Relaxed structures from a DFT study of H on O's site in a stack of orthorhombic Hf0.5Zr0.5O2 between TiN(111) electrodes with 5.6 more O per nm²

They can include metastable forms and reference structures, such as a clean host or a free molecule. Learned potentials proposed many of the starting structures, and made any amorphous part.

A periodic cell (HHf36N60O161Ti80Zr36), relaxed in r2SCAN:
374
Lattice="15.1531 0 0 0 10.5307 0 -0.4786 1.3889 25.1728" pbc="T T T"
Ti 1.729 2.51 0.024
Ti 7.701 2.532 0.014
Ti 4.678 2.578 0.018
Ti 9.187 5.099 0.03
Ti 6.166 5.207 -0.001
Ti 12.295 5.257 0.012
Ti 1.707 7.79 0.038
Ti 7.736 7.814 0.006
Ti 10.735 7.828 0.02
Ti 4.659 7.853 0.015
Ti 3.178 10.381 0.047
Ti 9.192 10.352 0.035
Ti 3.214 5.137 0.07
N 13.782 0.852 1.049
N 12.256 3.468 0.997
N 1.675 0.786 1.129
N 4.691 0.799 1.122
N 7.702 0.787 1.131
N 10.724 0.784 1.092
N 6.2 3.445 1.117
N 0.191 3.45 1.071
N 1.658 6.045 1.117
N 10.751 6.029 1.069
N 4.697 6.086 1.143
N 7.705 6.056 1.123
N 13.786 6.099 1.111
N 0.143 8.717 1.067
N 6.205 8.708 1.112
N 12.275 8.732 1.079
N 3.197 3.414 1.167
N 9.194 3.387 1.162
N 3.184 8.678 1.171
N 9.223 8.654 1.16
Ti 12.287 1.707 2.246
Ti 13.794 4.328 2.24
Ti 0.131 1.677 2.276
Ti 3.171 1.679 2.308
Ti 6.199 1.687 2.313
Ti 9.232 1.664 2.296
Ti 1.673 4.31 2.295
Ti 4.706 4.305 2.33
Ti 7.7 4.292 2.329
Ti 10.734 4.289 2.269
Ti 9.233 6.937 2.296
Ti 0.123 6.952 2.289
Ti 3.195 6.959 2.325
Ti 6.202 6.954 2.314
Ti 12.281 6.967 2.293
Ti 1.672 9.58 2.293
Ti 4.694 9.565 2.331
Ti 7.709 9.558 2.334
Ti 10.737 9.575 2.285
Ti 13.779 9.612 2.256
N 1.656 2.564 3.538
N 10.753 2.555 3.523
N 13.785 2.576 3.502
N 0.141 5.202 3.519
N 12.268 5.199 3.508
N 1.651 7.831 3.537
N 10.757 7.818 3.534
N 13.787 7.841 3.518
N 0.14 10.469 3.52
N 12.269 10.476 3.505
N 4.694 2.546 3.571
N 7.715 2.534 3.576
N 3.182 5.199 3.555
N 6.204 5.179 3.57
N 9.227 5.172 3.55
N 4.701 7.83 3.583
N 7.715 7.812 3.579
N 6.199 10.441 3.575
N 9.222 10.438 3.559
N 3.183 10.463 3.56
Ti 12.28 3.452 4.75
Ti 1.649 0.823 4.78
Ti 4.707 0.793 4.83
Ti 7.71 0.774 4.813
Ti 10.745 0.803 4.777
Ti 13.775 0.812 4.757
Ti 3.177 3.44 4.802
Ti 6.204 3.414 4.833
Ti 9.24 3.43 4.798
Ti 0.138 3.457 4.758
Ti 1.647 6.083 4.786
Ti 4.707 6.073 4.801
Ti 7.706 6.058 4.816
Ti 10.738 6.063 4.776
Ti 13.787 6.067 4.778
Ti 0.14 8.723 4.761
Ti 3.172 8.716 4.811
Ti 9.256 8.676 4.789
Ti 12.286 8.719 4.759
Ti 6.208 8.687 4.871
N 12.276 1.71 5.933
N 1.653 4.345 5.94
N 10.752 4.339 5.938
N 12.27 6.975 5.945
N 1.653 9.61 5.938
N 10.751 9.61 5.935
N 6.203 1.63 6.019
N 0.141 1.688 5.967
N 3.181 1.714 5.994
N 9.251 1.658 5.977
N 4.684 4.312 5.982
N 7.733 4.257 6.036
N 13.773 4.329 5.956
N 6.198 6.896 6.044
N 9.261 6.927 5.969
N 0.146 6.952 5.968
N 3.168 6.984 5.974
N 4.659 9.581 6.034
N 13.777 9.601 5.956
N 7.706 9.545 6.066
Ti 1.677 2.617 7.049
Ti 10.784 2.603 7.024
Ti 13.782 2.593 7.045
Ti 3.164 5.223 7.037
Ti 12.222 5.216 7.026
Ti 10.778 7.884 7.033
Ti 13.79 7.854 7.048
Ti 12.227 10.491 7.023
Ti 7.728 2.44 7.114
Ti 4.711 2.567 7.127
Ti 6.198 5.098 7.115
Ti 0.149 5.186 7.06
Ti 9.259 5.205 7.083
Ti 7.752 7.716 7.113
Ti 4.668 7.835 7.11
Ti 1.667 7.889 7.055
Ti 0.159 10.452 7.06
Ti 3.099 10.509 7.084
Ti 9.242 10.457 7.093
Ti 6.114 10.436 7.239
O 1.567 0.89 8.306
O 10.767 0.876 8.255
O 3.14 3.539 8.274
O 12.305 3.502 8.316
O 1.615 6.137 8.319
O 10.757 6.158 8.271
O 3.133 8.76 8.291
O 12.317 8.782 8.288
O 7.649 0.629 8.52
O 13.94 0.8 8.501
O 6.371 3.334 8.489
O 9.371 3.276 8.502
O -0.029 3.437 8.518
O 4.566 5.919 8.518
O 7.579 5.887 8.496
O 13.97 6.069 8.519
O 6.413 8.45 8.532
O 9.372 8.525 8.518
O -0.024 8.704 8.529
H 5.117 10.371 8.974
Hf 5.821 1.515 9.774
Hf 0.464 1.773 9.79
Hf 13.456 4.419 9.78
Hf 0.475 7.034 9.798
Hf 13.457 9.672 9.77
Hf 8.024 4.16 9.854
Hf 5.871 6.801 9.9
Hf 8.011 9.458 9.868
Hf 10.617 1.943 9.995
Hf 3.298 4.57 10.024
Hf 10.568 7.184 10.027
Hf 3.355 9.814 10.04
O 1.834 3.163 10.639
O 12.075 5.781 10.608
O 12.094 11.07 10.614
O 9.251 5.723 10.72
O 1.843 8.411 10.664
O 9.339 11.044 10.733
O 1.913 0.612 10.848
O 4.592 3.134 10.767
O 12.016 3.251 10.846
O 4.65 8.363 10.824
O 12.013 8.511 10.808
O 7.208 2.553 10.861
O 6.661 5.179 10.899
O 1.898 5.876 10.867
O 7.231 7.813 10.946
O 6.791 10.506 11.031
O 14.503 3.184 11.131
O 14.563 5.815 11.15
O 14.498 8.437 11.139
O 14.573 11.066 11.126
O 4.466 0.656 11.237
O 9.47 3.275 11.243
O 9.436 8.621 11.194
O 4.428 5.913 11.257
Zr 10.855 10.001 12.05
Zr 13.038 1.897 12.138
Zr 3.079 2.09 12.061
Zr 10.844 4.676 12.08
Zr 3.087 7.365 12.102
Zr 0.895 4.534 12.174
Zr 13.037 7.189 12.152
Zr 0.911 9.803 12.155
Zr 8.374 1.64 12.347
O 10.659 6.796 12.269
Zr 5.459 4.309 12.405
Zr 8.457 6.999 12.419
Zr 5.483 9.614 12.444
O 1.648 3.04 13.428
O 6.85 3.094 13.428
O 11.814 3.182 13.394
O 12.402 5.618 13.362
O 7.082 5.744 13.413
O 2.123 5.832 13.435
O 1.647 8.32 13.444
O 6.9 8.377 13.445
O 11.906 8.523 13.408
O 12.291 10.969 13.412
O 2.108 11.089 13.434
O 7.028 11.008 13.505
O 4.303 2.643 13.688
O 4.326 7.917 13.716
O 9.609 10.505 13.656
O 9.664 5.18 13.769
O 14.191 2.426 13.877
O -0.193 5.044 13.934
O 14.198 7.682 13.877
O -0.24 10.339 13.876
O 9.184 2.537 14.028
O 4.711 5.221 14.085
O 9.204 7.844 14.133
O 4.679 10.5 14.106
Hf 10.882 1.588 14.587
Hf 3.023 4.22 14.645
Hf 10.934 6.853 14.559
Hf 0.716 1.546 14.694
Hf 5.806 1.621 14.744
Hf 8.094 4.211 14.695
Hf 13.248 4.165 14.658
Hf 0.721 6.814 14.698
Hf 5.851 6.87 14.72
Hf 3.013 9.485 14.664
Hf 8.1 9.522 14.74
Hf 13.248 9.48 14.68
O 12.193 5.59 15.842
O 11.846 2.943 15.889
O 11.844 8.217 15.891
O 12.184 10.849 15.914
O 1.742 2.94 15.952
O 6.784 2.984 15.994
O 2.099 5.574 15.967
O 7.137 5.606 15.962
O 1.748 8.201 15.967
O 6.793 8.25 15.997
O 2.079 10.84 15.976
O 7.118 10.884 16.007
O 9.802 1.05 16.349
O 9.837 6.339 16.34
O -0.304 1.023 16.444
O 4.119 3.689 16.393
O 9.148 3.71 16.442
O -0.286 6.299 16.45
O 14.243 8.944 16.435
O 4.112 8.963 16.414
O 4.771 1.109 16.521
O 14.22 3.673 16.452
O 4.789 6.378 16.488
O 9.139 9.012 16.495
Zr 10.825 4.581 17.143
Zr 8.188 1.935 17.24
Zr 13.189 1.919 17.201
Zr 8.223 7.192 17.24
Zr 13.203 7.202 17.175
Zr 10.819 9.842 17.21
Zr 3.103 1.95 17.278
Zr 0.724 4.558 17.251
Zr 5.746 4.582 17.26
Zr 3.122 7.206 17.267
Zr 0.721 9.827 17.286
Zr 5.744 9.836 17.271
O 12.19 5.845 18.406
O 11.821 3.211 18.451
O 7.131 5.895 18.523
O 11.847 8.476 18.458
O 7.139 11.149 18.543
O 12.182 11.118 18.517
O 1.751 3.255 18.568
O 6.804 3.265 18.572
O 2.081 5.877 18.559
O 1.768 8.518 18.579
O 6.791 8.524 18.588
O 2.068 11.156 18.577
O 14.246 2.525 18.929
O 9.775 5.193 18.858
O 14.246 7.834 18.924
O 9.193 2.545 18.97
O 4.142 2.584 19.02
O -0.318 5.188 18.969
O 4.712 5.2 18.988
O 4.156 7.846 19.009
O 9.204 7.823 18.965
O -0.31 10.442 19.024
O 9.79 10.447 18.954
O 4.72 10.466 19.006
Hf 13.155 4.263 19.684
Hf 10.89 6.896 19.708
Hf 0.695 1.666 19.812
Hf 5.809 1.665 19.773
Hf 10.841 1.655 19.759
Hf 3.084 4.292 19.835
Hf 8.203 4.299 19.783
Hf 0.693 6.918 19.763
Hf 5.815 6.926 19.776
Hf 3.121 9.542 19.838
Hf 8.169 9.539 19.798
Hf 13.163 9.516 19.752
O 12.166 5.595 20.92
O 11.835 2.973 21.027
O 11.812 8.245 21.02
O 7.099 5.574 21.074
O 7.106 10.849 21.084
O 12.194 10.922 21.125
O 1.696 2.976 21.163
O 6.76 2.979 21.18
O 2.064 5.622 21.159
O 1.677 8.248 21.178
O 6.796 8.211 21.206
O 2.116 10.871 21.167
O 14.203 3.637 21.337
O 9.702 6.242 21.274
O 9.222 3.616 21.432
O -0.355 6.342 21.403
O 4.72 6.285 21.413
O 14.156 8.965 21.42
O 9.728 11.517 21.39
O 4.747 11.562 21.431
O 4.116 3.645 21.542
O 4.126 8.877 21.549
O 9.211 8.881 21.471
O -0.314 11.546 21.517
Zr 8.194 1.925 22.236
Zr 10.815 9.809 22.221
Zr 3.143 1.924 22.265
Zr 13.264 2.058 22.327
Zr 10.839 4.673 22.28
Zr 3.122 7.107 22.313
Zr 8.221 7.088 22.282
Zr 0.597 9.799 22.261
Zr 0.456 4.694 22.359
Zr 5.687 4.679 22.386
Zr 5.685 9.918 22.391
Zr 13.26 7.245 22.503
O 11.705 6.249 23.307
O 14.06 5.478 23.609
O 11.834 3.193 23.723
O 11.84 8.767 23.721
O -0.294 3.017 23.816
O 9.546 5.314 23.779
O 7.011 5.828 23.752
O -0.261 8.396 23.81
O 7.169 11.011 23.779
O 5.715 3.194 23.905
O 1.453 5.707 23.901
O 4.217 5.711 23.861
O 5.711 8.477 23.93
O 1.221 10.91 23.923
O 4.216 10.959 23.865
O 13.31 11.158 23.877
O 8.647 2.852 23.993
O 2.727 2.973 23.977
O 8.71 8.19 23.978
O 2.713 8.277 23.969
O 10.216 10.895 23.952
Ti 13.383 3.999 25.077
Ti -0.352 6.627 25.101
Ti 13.305 9.224 25.101
Ti -0.3 11.894 25.138
Ti 11.77 11.871 25.146
Ti 10.175 3.918 25.162
Ti 5.715 11.857 25.161

A periodic cell (HHf36N60O161Ti80Zr36), relaxed in r2SCAN:
374
Lattice="15.1531 0 0 0 10.5307 0 -0.4786 1.3889 25.1728" pbc="T T T"
Ti 1.744 2.518 0.029
Ti 7.719 2.538 0.008
Ti 4.693 2.584 0.02
Ti 9.209 5.109 0.029
Ti 12.317 5.264 0.015
Ti 1.722 7.801 0.044
Ti 7.75 7.818 0.002
Ti 10.757 7.83 0.021
Ti 4.676 7.862 0.017
Ti 9.216 10.364 0.033
Ti 3.223 5.146 0.074
Ti 3.192 10.388 0.051
N 12.274 3.473 0.999
N 1.691 0.792 1.135
N 4.707 0.806 1.123
N 7.72 0.795 1.125
N 10.744 0.791 1.093
N 13.801 0.859 1.052
N 0.209 3.458 1.077
N 6.216 3.452 1.113
N 10.771 6.036 1.072
N 1.673 6.053 1.121
N 4.712 6.092 1.142
N 7.722 6.063 1.119
N 13.808 6.107 1.119
N 0.161 8.726 1.074
N 6.221 8.715 1.11
N 12.294 8.737 1.082
N 3.212 3.422 1.171
N 9.213 3.395 1.158
N 3.198 8.687 1.177
N 9.244 8.657 1.151
Ti 12.301 1.713 2.249
Ti 13.813 4.334 2.243
Ti 0.151 1.683 2.282
Ti 3.186 1.687 2.313
Ti 6.218 1.696 2.308
Ti 9.251 1.672 2.293
Ti 1.688 4.318 2.301
Ti 4.722 4.315 2.33
Ti 7.715 4.301 2.317
Ti 10.754 4.297 2.268
Ti 9.253 6.944 2.296
Ti 0.149 6.961 2.297
Ti 3.212 6.971 2.333
Ti 6.22 6.96 2.314
Ti 12.3 6.972 2.298
Ti 1.693 9.594 2.314
Ti 4.712 9.575 2.33
Ti 7.73 9.564 2.315
Ti 10.754 9.579 2.285
Ti 13.8 9.621 2.26
N 1.676 2.567 3.546
N 10.771 2.562 3.523
N 13.803 2.581 3.505
N 0.16 5.21 3.528
N 9.245 5.179 3.545
N 12.289 5.206 3.512
N 10.777 7.825 3.536
N 13.801 7.846 3.518
N 9.245 10.443 3.549
N 0.166 10.477 3.536
N 12.29 10.483 3.506
N 7.737 2.545 3.566
N 4.711 2.556 3.567
N 3.197 5.21 3.558
N 6.22 5.191 3.566
N 1.672 7.848 3.551
N 4.715 7.84 3.586
N 7.736 7.813 3.569
N 6.22 10.449 3.562
N 3.201 10.474 3.571
Ti 1.681 0.83 4.816
Ti 4.713 0.806 4.831
Ti 7.737 0.774 4.792
Ti 10.772 0.807 4.774
Ti 13.808 0.817 4.764
Ti 6.234 3.427 4.812
Ti 9.259 3.443 4.792
Ti 0.155 3.461 4.763
Ti 3.196 3.459 4.8
Ti 12.296 3.46 4.752
Ti 1.67 6.105 4.8
Ti 4.716 6.08 4.805
Ti 7.73 6.052 4.817
Ti 10.754 6.066 4.778
Ti 13.81 6.075 4.779
Ti 0.128 8.711 4.758
Ti 3.191 8.732 4.827
Ti 6.237 8.692 4.841
Ti 9.262 8.685 4.783
Ti 12.309 8.731 4.764
N 12.288 1.72 5.934
N 10.765 4.346 5.93
N 10.773 9.616 5.937
N 0.161 1.701 5.974
N 3.206 1.72 6.004
N 6.233 1.656 5.992
N 9.27 1.661 5.972
N 1.668 4.349 5.951
N 4.698 4.327 5.972
N 7.75 4.269 6.027
N 13.789 4.334 5.963
N 9.267 6.927 5.975
N 0.166 6.968 5.972
N 3.193 7.004 5.983
N 12.295 6.982 5.952
N 7.755 9.533 6.019
N 1.712 9.65 6.003
N 4.707 9.597 6.023
N 13.79 9.606 5.95
N 6.21 6.908 6.051
Ti 10.792 2.623 7.028
Ti 13.793 2.589 7.049
Ti 3.176 5.248 7.042
Ti 12.228 5.218 7.025
Ti 10.786 7.885 7.032
Ti 12.255 10.502 7.027
Ti 7.748 2.464 7.101
Ti 1.704 2.61 7.05
Ti 4.722 2.601 7.097
Ti 6.206 5.09 7.114
Ti 0.163 5.21 7.062
Ti 9.274 5.194 7.087
Ti 7.763 7.754 7.107
Ti 1.688 7.897 7.067
Ti 4.677 7.876 7.12
Ti 13.816 7.873 7.05
Ti 6.227 10.446 7.117
Ti 0.15 10.461 7.06
Ti 9.253 10.452 7.087
Ti 3.32 10.577 7.266
O 10.771 0.878 8.25
O 1.528 0.923 8.301
O 3.158 3.548 8.268
O 12.309 3.509 8.307
O 1.629 6.144 8.334
O 10.764 6.158 8.27
O 3.131 8.749 8.328
O 12.324 8.787 8.281
O 7.627 0.617 8.497
O 13.939 0.803 8.512
O 6.349 3.305 8.478
O 9.368 3.27 8.51
O -0.043 3.439 8.531
O 4.574 5.919 8.509
O 7.57 5.872 8.504
O 13.974 6.068 8.53
O 6.408 8.463 8.544
O 9.374 8.522 8.514
O -0.027 8.705 8.548
H 3.906 0.815 8.909
Hf 5.746 1.489 9.744
Hf 0.441 1.768 9.804
Hf 13.441 4.413 9.783
Hf 0.454 7.02 9.804
Hf 13.441 9.665 9.778
Hf 7.992 4.131 9.855
Hf 5.858 6.787 9.9
Hf 7.989 9.442 9.857
Hf 10.585 1.923 9.998
Hf 3.273 4.559 10.029
Hf 10.547 7.17 10.029
Hf 3.301 9.784 10.101
O 1.815 3.15 10.647
O 12.057 5.77 10.61
O 12.065 11.055 10.615
O 9.233 5.704 10.721
O 1.805 8.38 10.698
O 9.296 11.032 10.739
O 7.17 2.507 10.842
O 4.561 3.106 10.762
O 11.986 3.236 10.836
O 4.624 8.342 10.832
O 11.99 8.498 10.803
O 6.636 5.155 10.897
O 1.871 5.852 10.878
O 7.218 7.794 10.949
O 6.691 10.456 10.942
O 1.868 11.128 10.872
O 14.476 3.178 11.139
O 14.471 8.429 11.148
O 14.541 11.059 11.141
O 9.434 3.263 11.25
O 14.541 5.807 11.163
O 9.414 8.608 11.194
O 4.441 0.623 11.296
O 4.406 5.893 11.251
Zr 13.009 1.886 12.138
Zr 3.057 2.074 12.074
Zr 10.824 4.665 12.078
Zr 3.063 7.336 12.119
Zr 10.828 9.987 12.052
Zr 0.868 4.52 12.184
Zr 13.013 7.177 12.153
Zr 0.874 9.786 12.178
O 10.642 6.784 12.267
Zr 8.357 1.649 12.351
Zr 5.433 4.287 12.402
Zr 8.441 6.982 12.421
Zr 5.458 9.589 12.441
O 1.628 3.028 13.436
O 6.838 3.077 13.418
O 11.792 3.171 13.395
O 12.38 5.606 13.365
O 7.064 5.725 13.41
O 2.1 5.818 13.445
O 6.884 8.354 13.445
O 11.884 8.512 13.41
O 12.27 10.957 13.414
O 2.09 11.074 13.448
O 1.628 8.307 13.462
O 7.005 10.983 13.461
O 4.285 2.626 13.697
O 4.305 7.898 13.725
O 9.591 10.5 13.662
O 9.645 5.172 13.768
O 14.171 2.413 13.88
O -0.213 5.034 13.943
O 14.177 7.671 13.882
O -0.261 10.329 13.892
O 9.168 2.529 14.036
O 4.694 5.206 14.084
O 9.19 7.833 14.132
O 4.67 10.474 14.122
Hf 10.866 1.577 14.593
Hf 10.918 6.841 14.563
Hf 0.697 1.537 14.704
Hf 5.794 1.601 14.731
Hf 3.006 4.209 14.651
Hf 8.074 4.203 14.694
Hf 13.228 4.153 14.661
Hf 0.7 6.804 14.709
Hf 5.836 6.855 14.718
Hf 2.996 9.473 14.675
Hf 8.082 9.506 14.729
Hf 13.223 9.467 14.685
O 12.178 5.58 15.846
O 11.831 2.934 15.893
O 11.828 8.207 15.895
O 12.168 10.84 15.919
O 1.727 2.928 15.959
O 6.764 2.976 15.985
O 2.081 5.562 15.973
O 7.122 5.599 15.961
O 1.732 8.189 15.98
O 6.775 8.242 15.995
O 2.063 10.828 15.985
O 7.108 10.879 15.986
O 9.822 6.332 16.341
O 9.791 1.046 16.357
O 4.101 3.684 16.4
O 9.131 3.708 16.443
O 14.228 8.936 16.438
O 4.094 8.956 16.427
O 14.834 1.015 16.455
O 4.762 1.104 16.517
O 14.205 3.665 16.454
O -0.301 6.29 16.46
O 4.772 6.37 16.487
O 9.122 9.008 16.489
Zr 10.81 4.574 17.148
Zr 8.173 1.932 17.234
Zr 13.175 1.912 17.207
Zr 8.208 7.188 17.238
Zr 13.19 7.196 17.181
Zr 10.8 9.834 17.216
Zr 3.094 1.94 17.282
Zr 0.709 4.548 17.258
Zr 5.73 4.574 17.259
Zr 3.11 7.197 17.275
Zr 0.706 9.817 17.295
Zr 5.733 9.831 17.264
O 12.178 5.84 18.409
O 11.81 3.207 18.455
O 7.119 5.888 18.521
O 11.836 8.472 18.462
O 7.128 11.142 18.532
O 12.17 11.114 18.523
O 1.741 3.248 18.573
O 6.792 3.258 18.565
O 2.068 5.87 18.565
O 1.757 8.512 18.588
O 6.778 8.517 18.583
O 2.058 11.149 18.582
O 14.236 2.521 18.935
O 9.764 5.189 18.863
O 14.236 7.83 18.929
O 9.18 2.538 18.967
O 4.132 2.578 19.021
O -0.328 5.183 18.976
O 4.702 5.194 18.99
O 4.144 7.838 19.015
O 9.194 7.819 18.96
O -0.321 10.439 19.031
O 9.78 10.442 18.959
O 4.711 10.46 19.003
Hf 13.144 4.259 19.69
Hf 10.88 6.894 19.711
Hf 0.688 1.662 19.815
Hf 5.801 1.659 19.768
Hf 10.828 1.653 19.763
Hf 3.074 4.287 19.838
Hf 8.189 4.293 19.78
Hf 0.684 6.915 19.77
Hf 5.806 6.922 19.776
Hf 3.114 9.537 19.842
Hf 8.156 9.533 19.795
Hf 13.152 9.513 19.758
O 12.157 5.593 20.921
O 11.828 2.968 21.03
O 11.805 8.244 21.023
O 7.092 5.574 21.072
O 7.097 10.849 21.077
O 12.187 10.921 21.133
O 1.69 2.973 21.167
O 6.754 2.979 21.171
O 2.057 5.618 21.16
O 1.671 8.246 21.187
O 6.79 8.21 21.201
O 2.11 10.868 21.169
O 14.195 3.638 21.346
O 9.697 6.245 21.28
O 9.216 3.617 21.426
O -0.361 6.341 21.41
O 4.711 6.286 21.414
O 14.151 8.966 21.426
O 9.719 11.515 21.396
O 4.739 11.562 21.428
O 4.111 3.645 21.545
O 9.203 8.881 21.465
O -0.318 11.547 21.521
O 4.122 8.877 21.553
Zr 8.185 1.928 22.235
Zr 10.806 9.807 22.222
Zr 3.137 1.923 22.268
Zr 13.259 2.057 22.331
Zr 10.832 4.674 22.281
Zr 3.114 7.103 22.32
Zr 8.215 7.091 22.283
Zr 0.594 9.801 22.267
Zr 0.453 4.693 22.366
Zr 5.682 4.682 22.385
Zr 5.679 9.92 22.388
Zr 13.257 7.249 22.511
O 11.707 6.247 23.312
O 14.068 5.484 23.621
O 11.848 3.195 23.727
O 7.015 5.836 23.746
O 11.852 8.773 23.719
O -0.277 3.025 23.823
O 9.546 5.313 23.777
O -0.246 8.403 23.816
O 7.182 11.017 23.774
O 5.731 3.199 23.902
O 1.467 5.717 23.897
O 4.226 5.715 23.864
O 5.725 8.483 23.928
O 1.237 10.92 23.923
O 4.229 10.962 23.866
O 13.33 11.161 23.885
O 8.664 2.854 23.986
O 2.741 2.979 23.981
O 8.729 8.196 23.972
O 2.725 8.284 23.975
O 10.237 10.901 23.955
Ti 13.401 4.008 25.082
Ti -0.34 6.637 25.106
Ti 13.319 9.225 25.101
Ti -0.28 11.897 25.143
Ti 11.789 11.877 25.149
Ti 10.194 3.922 25.162
Ti 5.702 6.602 25.17
Ti 5.731 11.863 25.157
